Relaxed structures from a DFT study of Ge on Al's site in AlN (P63mc)

They can include metastable forms, forms that only their symmetry keeps from distorting, and reference structures, such as a clean host or a free molecule. Many lattices were held, and may come from another functional. Learned potentials proposed many of the starting structures, and made any amorphous part.

A supercell with the defect (79 Al, 1 Ge and 80 N atoms, net moment 1 μB), relaxed in HSE06:
160
Lattice="-12.4285 0 0 6.2142 -5.3817 9.9579 -1.5536 13.4542 0" pbc="T T T"
Al -9.333 1.778 0.003
Al -3.117 1.798 0.001
Al -10.877 4.483 0.001
Al -7.768 4.478 0
Al -1.566 4.501 0.001
Al -12.426 7.169 0.001
Al -9.311 7.157 0.002
Al -6.211 7.179 0
Al -4.649 9.876 0.003
Al -1.521 9.879 0.012
Al -3.081 12.578 0.013
Ge -12.275 12.645 0.057
N -7.779 -0.907 1.903
N -4.663 -0.897 1.897
N -1.556 -0.897 1.908
N -9.337 1.792 1.909
N -6.225 1.786 1.896
N -3.11 1.791 1.901
N -0.003 1.795 1.901
N -10.878 4.485 1.905
N -7.771 4.482 1.901
N -4.664 4.481 1.9
N -1.556 4.486 1.9
N -9.32 7.169 1.902
N -6.213 7.175 1.901
N -3.106 7.176 1.898
N 0.003 7.176 1.902
N -10.876 9.865 1.896
N -7.769 9.864 1.9
N -4.659 9.869 1.902
N -1.552 9.866 1.907
N -10.913 -0.916 2.043
Al -10.885 0.911 2.531
Al -7.78 0.891 2.488
Al -4.667 0.896 2.487
Al -1.556 0.898 2.497
Al -9.324 3.589 2.493
Al -6.22 3.582 2.483
Al -3.107 3.586 2.485
Al -0.003 3.592 2.493
Al -10.873 6.278 2.494
Al -7.766 6.276 2.488
Al -4.659 6.277 2.483
Al -1.551 6.28 2.488
Al -9.321 8.964 2.486
Al -6.214 8.971 2.484
Al -3.108 8.967 2.486
Al 0.001 8.969 2.496
Al -10.87 11.647 2.525
Al -1.591 11.64 2.54
Al -7.77 11.661 2.483
Al -4.667 11.664 2.489
N -9.32 -1.8 4.414
N -6.218 -1.786 4.382
N -3.112 -1.788 4.386
N -0.021 -1.805 4.43
N -7.774 0.897 4.391
N -4.664 0.898 4.388
N -1.553 0.897 4.396
N 1.55 0.908 4.42
N -9.318 3.593 4.397
N -6.22 3.583 4.382
N -3.101 3.584 4.382
N 0.001 3.59 4.394
N -7.763 6.28 4.389
N -4.656 6.275 4.384
N -1.547 6.278 4.386
N 1.559 6.28 4.397
N -9.327 8.965 4.385
N -6.216 8.975 4.385
N -3.106 8.968 4.382
N -0.001 8.969 4.396
Al -7.768 -0.895 4.986
Al -4.665 -0.896 4.978
Al -1.566 -0.896 4.997
Al 1.545 -0.9 4.981
Al -9.32 1.8 4.991
Al -6.218 1.791 4.976
Al -3.109 1.792 4.979
Al -0.006 1.799 4.994
Al -7.763 4.489 4.982
Al -4.66 4.472 4.956
Al -1.553 4.485 4.979
Al 1.556 4.486 4.984
Al -9.314 7.175 4.983
Al -6.208 7.178 4.964
Al -3.1 7.175 4.964
Al 0.004 7.173 4.984
Al -7.778 9.874 4.958
Al -4.657 9.872 4.965
Al -1.558 9.857 4.994
Al 1.553 9.86 4.99
N -6.235 -3.574 6.848
N -4.657 4.458 6.844
N -3.1 -3.581 6.859
N 0.001 -3.593 6.888
N 3.104 -3.591 6.887
N -7.772 -0.891 6.883
N -4.663 -0.899 6.879
N -1.559 -0.896 6.892
N 1.551 -0.894 6.884
N -6.215 1.79 6.878
N -3.106 1.788 6.878
N -0.002 1.798 6.891
N 3.11 1.805 6.89
N -7.756 4.499 6.89
N -1.551 4.485 6.88
N 1.56 4.488 6.885
N -9.301 7.176 6.891
N -6.192 7.187 6.865
N -3.092 7.177 6.858
N 0.01 7.172 6.885
Al -4.637 6.253 7.405
Al -6.225 8.999 7.408
Al -6.219 -1.789 7.467
Al -3.111 -1.797 7.476
Al -0.002 -1.795 7.469
Al 3.104 -1.792 7.468
Al -7.768 0.901 7.472
Al -4.66 0.895 7.468
Al -1.554 0.897 7.476
Al 1.555 0.901 7.47
Al -6.206 3.584 7.463
Al -3.103 3.582 7.464
Al 0.005 3.593 7.473
Al 3.117 3.6 7.474
Al -7.732 6.298 7.47
Al -1.55 6.279 7.472
Al 1.568 6.283 7.473
Al -3.11 8.967 7.459
Al -0.001 8.966 7.474
Al 3.108 8.976 7.467
N -4.72 -4.362 9.282
N -4.577 6.164 9.276
N -1.561 -4.488 9.356
N 1.551 -4.485 9.372
N 4.653 -4.474 9.37
N -6.232 -1.762 9.368
N -3.108 -1.798 9.377
N 0 -1.796 9.371
N 3.102 -1.789 9.371
N -4.657 0.894 9.369
N -1.544 0.89 9.374
N 1.559 0.906 9.372
N 4.657 0.909 9.371
N -6.206 3.578 9.367
N -3.083 3.557 9.367
N 0.013 3.595 9.374
N 3.129 3.615 9.376
N -7.678 6.331 9.4
N -1.544 6.282 9.373
N 1.585 6.289 9.374
Al -0.008 -3.593 9.952
Al -6.252 -3.543 9.956
Al 1.55 -0.894 9.956
Al 3.111 1.809 9.956
Al -4.637 4.431 9.951
Al -1.548 4.485 9.955
Al -3.12 7.172 9.956
Al 0.01 7.176 9.956
